Relaxed crystal structures

BS (R-3m), relaxed in PBE:
{"group": "R-3m", "cell": {"a": 3.059, "c": 24.451}, "sites": [["B", "6c", 0, 0, 0.0348], ["S", "6c", 0, 0, 0.2641]]}

CuB3S4 (P21/m), relaxed in PBE:
{"group": "P2_1/m", "cell": {"a": 6.304, "b": 6.494, "c": 6.09, "beta": 106.48}, "sites": [["Cu", "2e", 0.3996, 0.25, 0.6337], ["B", "2e", 0.5802, 0.25, 0.2056], ["B", "4f", 0.1408, 0.9822, 0.039], ["S", "4f", 0.2564, 0.9815, 0.774], ["S", "2e", 0.2875, 0.25, 0.2251], ["S", "2e", 0.7718, 0.25, 0.761]]}
